Relaxed crystal structures

Ti12AlSi3C8 (P63/mmc), relaxed in r2SCAN:
{"group": "P6_3/mmc", "cell": {"a": 6.135, "c": 17.894}, "sites": [["Ti", "2a", 0, 0, 0], ["Ti", "4f", "1/3", "2/3", 0.135], ["Ti", "6g", 0.5, 0, 0], ["Ti", "12k", 0.1676, 0.3352, 0.6324], ["Al", "2b", 0, 0, 0.25], ["Si", "6h", 0.5051, 0.0102, 0.25], ["C", "4f", "1/3", "2/3", 0.5711], ["C", "12k", 0.1672, 0.3344, 0.072]]}

Ti3Si2 (P4/mbm), relaxed in r2SCAN:
{"group": "P4/mbm", "cell": {"a": 6.669, "c": 3.403}, "sites": [["Ti", "2a", 0, 0, 0], ["Ti", "4h", 0.1722, 0.6722, 0.5], ["Si", "4g", 0.3734, 0.8734, 0]]}

Ti3Al7 (C2/m), relaxed in r2SCAN:
{"group": "C2/m", "cell": {"a": 14.483, "b": 3.893, "c": 5.636, "beta": 99.58}, "sites": [["Ti", "2a", 0, 0, 0], ["Ti", "4i", 0.1904, 0, 0.5917], ["Al", "2c", 0, 0, 0.5], ["Al", "4i", 0.2047, 0, 0.1032], ["Al", "4i", 0.3951, 0, 0.7065], ["Al", "4i", 0.4018, 0, 0.2025]]}

Ti3Al7 (I41/amd), relaxed in r2SCAN:
{"group": "I4_1/amd", "origin": 1, "cell": {"a": 3.954, "c": 39.958}, "sites": [["Ti", "4a", 0, 0, 0], ["Ti", "8e", 0, 0, 0.0966], ["Al", "4b", 0, 0, 0.5], ["Al", "8e", 0, 0, 0.2004], ["Al", "8e", 0, 0, 0.2996], ["Al", "8e", 0, 0, 0.3984]]}
